Relaxed structures: R-3m GeSb2Te4(0001) on Fm-3m PbF2(111)

1 cell of GeSb2Te4(0001) on 1 of PbF2(111), with [11-20] along [10-1]; the film is strained by −2.2% and −2.2% in the plane and +2.3% along its normal. The learned potential PET-MAD placed the film on the substrate, for up to three pairs of terminations. DFT then relaxed up to 6 Å on each side of the interface, with the rest of the substrate held and the rest of the film rigid, and the same atoms of each slab alone.

The interface (12 F, 2 Ge, 6 Pb, 4 Sb and 8 Te atoms), relaxed in r2SCAN+rVV10:
32
Lattice="4.1675 0 0 -2.0838 3.6092 0 0 0 60.48" pbc="T T F"
F -0.001 0.006 7.224
Pb 2.077 1.208 7.887
F -0.001 2.412 8.813
F 2.085 1.206 10.348
Pb -0.003 2.409 11.274
F 0 0 12.144
F 0 2.406 13.845
Pb 0 0 14.696
F 2.084 1.203 15.547
F 0 0 17.248
Pb 2.084 1.203 18.099
F 0 2.406 18.95
F 2.084 1.203 20.651
Pb 0 2.405 21.508
F -2.083 3.608 22.432
F 0.002 2.403 23.973
Pb 2.085 3.606 24.873
F 2.085 1.199 25.522
Te 0.012 2.386 28.138
Sb 2.093 3.589 29.873
Te 2.098 1.181 31.928
Ge 0.009 2.385 33.634
Te 2.092 3.59 35.357
Sb 2.093 1.182 37.409
Te 0.009 2.387 39.15
Te 2.093 3.59 42.192
Sb 2.093 1.182 43.932
Te 0.009 2.387 45.984
Ge 2.093 3.588 47.707
Te 2.093 1.186 49.397
Sb 0.015 2.388 51.451
Te -2.074 3.591 53.19

The strained slab of R-3m GeSb2Te4(0001) alone (2 Ge, 4 Sb and 8 Te atoms), relaxed in r2SCAN+rVV10:
14
Lattice="4.1675 0 0 -2.0838 3.6092 0 0 0 38.4" pbc="T T F"
Te 0.012 2.381 6.68
Sb 2.095 3.585 8.418
Te 2.094 1.179 10.472
Ge 0.01 2.378 12.164
Te 2.094 3.583 13.887
Sb 2.095 1.175 15.939
Te 0.01 2.38 17.68
Te 2.094 3.583 20.721
Sb 2.095 1.175 22.462
Te 0.01 2.38 24.513
Ge 2.094 3.581 26.236
Te 2.095 1.178 27.927
Sb 0.016 2.38 29.981
Te 2.095 3.584 31.72
